Relaxed structures: P-6m2 NbN(10-10) on F-43m AlAs(110)

8 cells of NbN(10-10) on 3 of AlAs(110), with [0001] along [001]; the film is strained by +1.9% and −1.4% in the plane and −0.2% along its normal. The learned potential PET-MAD placed the film on the substrate, for up to three pairs of terminations. DFT then relaxed up to 6 Å on each side of the interface, with the rest of the substrate held and the rest of the film rigid, and the same atoms of each slab alone.

The interface (27 Al, 27 As, 40 N and 40 Nb atoms), relaxed in r2SCAN+rVV10:
134
Lattice="0 5.6672 0 -12.0219 0 0 0 0 43.2" pbc="T T F"
As -10.022 4.08 7.106
As -6.015 4.08 7.106
As -2.008 4.08 7.106
Al -8.018 5.238 7.785
Al -4.011 5.238 7.785
Al -0.003 5.238 7.785
Al -10.018 2.849 9.228
Al -6.01 2.849 9.228
Al -2.003 2.849 9.228
As -8.015 1.425 9.341
As -4.008 1.425 9.341
As -0.001 1.425 9.341
As -10.017 4.222 11.304
As -6.01 4.222 11.304
As -2.003 4.222 11.304
Al -12.02 5.653 11.344
Al -8.013 5.653 11.344
Al -4.006 5.653 11.344
As -8.015 1.417 13.327
As -4.007 1.417 13.327
As 0 1.417 13.327
Al -10.018 2.834 13.327
Al -6.011 2.834 13.327
Al -2.004 2.834 13.327
Al -8.015 0 15.331
Al -4.007 0 15.331
Al 0 0 15.331
As -10.018 4.25 15.331
As -6.011 4.25 15.331
As -2.004 4.25 15.331
As -8.015 1.417 17.334
As -4.007 1.417 17.334
As 0 1.417 17.334
Al -10.018 2.834 17.334
Al -6.011 2.834 17.334
Al -2.004 2.834 17.334
As -6.043 4.282 19.267
As -1.972 4.282 19.267
Al -4.008 5.639 19.313
Al -12.002 0.012 19.359
Al -8.035 0.012 19.359
As -10.019 4.235 19.398
As -4.008 1.486 21.207
Al -5.996 2.825 21.203
Al -2.02 2.825 21.203
As -8.016 1.423 21.4
As 0 1.423 21.4
Al -10.019 2.777 21.401
As -5.832 4.299 23.033
As -2.184 4.298 23.033
Al -4.008 0.122 23.2
Al -7.69 0.01 23.37
Al -0.327 0.01 23.37
As -10.019 4.235 23.447
N -4.008 0.47 25.083
N -7.133 0.462 25.158
N -0.884 0.462 25.158
N -10.019 3.361 25.21
N -10.019 0.534 25.367
N -7.078 3.24 25.396
N -4.008 3.199 25.377
N -0.939 3.24 25.396
Nb -5.526 4.638 25.841
Nb -2.491 4.638 25.841
Nb -5.522 1.876 25.918
Nb -2.495 1.876 25.918
Nb -11.515 1.878 25.991
Nb -8.524 1.878 25.992
Nb -11.511 4.707 26.008
Nb -8.527 4.707 26.008
N -5.509 0.435 27.591
N -2.507 0.436 27.591
N -11.532 0.451 27.691
N -8.506 0.451 27.691
N -11.511 3.284 27.695
N -8.527 3.284 27.695
N -5.508 3.27 27.655
N -2.508 3.27 27.655
Nb -10.019 1.863 28.53
Nb -7.005 1.86 28.509
Nb -4.008 1.855 28.486
Nb -1.012 1.86 28.509
Nb -10.019 4.699 28.527
Nb -7.002 4.694 28.501
Nb -4.008 4.692 28.472
Nb -1.015 4.694 28.5
N -10.018 0.443 30.209
N -7.013 0.443 30.209
N -4.007 0.443 30.209
N -1.002 0.443 30.209
N -10.018 3.277 30.209
N -7.013 3.277 30.209
N -4.007 3.277 30.209
N -1.002 3.277 30.209
Nb -11.524 1.86 31.054
Nb -8.519 1.86 31.054
Nb -5.513 1.86 31.054
Nb -2.508 1.86 31.054
Nb -11.524 4.694 31.054
Nb -8.519 4.694 31.054
Nb -5.513 4.694 31.054
Nb -2.508 4.694 31.054
N -11.526 0.444 32.759
N -8.52 0.444 32.759
N -5.515 0.444 32.759
N -2.509 0.444 32.759
N -11.526 3.277 32.759
N -8.52 3.277 32.759
N -5.515 3.277 32.759
N -2.509 3.277 32.759
Nb -10.023 1.861 33.612
Nb -7.017 1.861 33.612
Nb -4.012 1.861 33.612
Nb -1.006 1.861 33.612
Nb -10.023 4.694 33.612
Nb -7.017 4.694 33.612
Nb -4.012 4.694 33.612
Nb -1.006 4.694 33.612
N -10.022 0.443 35.304
N -7.017 0.443 35.304
N -4.011 0.443 35.304
N -1.006 0.443 35.304
N -10.022 3.277 35.304
N -7.017 3.277 35.304
N -4.011 3.277 35.304
N -1.006 3.277 35.304
Nb -11.525 1.864 36.125
Nb -8.519 1.864 36.125
Nb -5.514 1.864 36.125
Nb -2.508 1.864 36.125
Nb -11.525 4.698 36.125
Nb -8.519 4.698 36.125
Nb -5.514 4.698 36.125
Nb -2.508 4.698 36.125

The strained slab of P-6m2 NbN(10-10) alone (40 N and 40 Nb atoms), relaxed in r2SCAN+rVV10:
80
Lattice="0 5.6672 0 -12.0219 0 0 0 0 24" pbc="T T F"
N -10.017 0.431 6.615
N -7.011 0.431 6.615
N -4.006 0.431 6.615
N -1 0.431 6.615
N -10.017 3.264 6.615
N -7.011 3.264 6.615
N -4.006 3.264 6.615
N -1 3.264 6.615
Nb -11.52 1.847 7.203
Nb -8.514 1.847 7.203
Nb -5.509 1.847 7.203
Nb -2.503 1.847 7.203
Nb -11.52 4.681 7.203
Nb -8.514 4.681 7.203
Nb -5.509 4.681 7.203
Nb -2.503 4.681 7.203
N -11.52 0.43 8.964
N -8.514 0.43 8.964
N -5.509 0.43 8.964
N -2.503 0.43 8.964
N -11.52 3.264 8.964
N -8.514 3.264 8.964
N -5.509 3.264 8.964
N -2.503 3.264 8.964
Nb -10.017 1.847 9.799
Nb -7.011 1.847 9.799
Nb -4.006 1.847 9.799
Nb -1 1.847 9.799
Nb -10.017 4.681 9.799
Nb -7.011 4.681 9.799
Nb -4.006 4.681 9.799
Nb -1 4.681 9.799
N -10.016 0.43 11.509
N -7.01 0.43 11.509
N -4.005 0.43 11.509
N -0.999 0.43 11.509
N -10.016 3.264 11.509
N -7.01 3.264 11.509
N -4.005 3.264 11.509
N -0.999 3.264 11.509
Nb -11.522 1.847 12.353
Nb -8.517 1.847 12.353
Nb -5.511 1.847 12.353
Nb -2.506 1.847 12.353
Nb -11.522 4.681 12.353
Nb -8.517 4.681 12.353
Nb -5.511 4.681 12.353
Nb -2.506 4.681 12.353
N -11.523 0.431 14.059
N -8.518 0.431 14.059
N -5.512 0.431 14.059
N -2.507 0.431 14.059
N -11.523 3.264 14.059
N -8.518 3.264 14.059
N -5.512 3.264 14.059
N -2.507 3.264 14.059
Nb -10.021 1.848 14.911
Nb -7.015 1.848 14.911
Nb -4.01 1.848 14.911
Nb -1.004 1.848 14.911
Nb -10.021 4.681 14.911
Nb -7.015 4.681 14.911
Nb -4.01 4.681 14.911
Nb -1.004 4.681 14.911
N -10.02 0.43 16.603
N -7.014 0.43 16.603
N -4.009 0.43 16.603
N -1.003 0.43 16.603
N -10.02 3.264 16.603
N -7.014 3.264 16.603
N -4.009 3.264 16.603
N -1.003 3.264 16.603
Nb -11.523 1.851 17.424
Nb -8.517 1.851 17.424
Nb -5.512 1.851 17.424
Nb -2.506 1.851 17.424
Nb -11.523 4.685 17.424
Nb -8.517 4.685 17.424
Nb -5.512 4.685 17.424
Nb -2.506 4.685 17.424
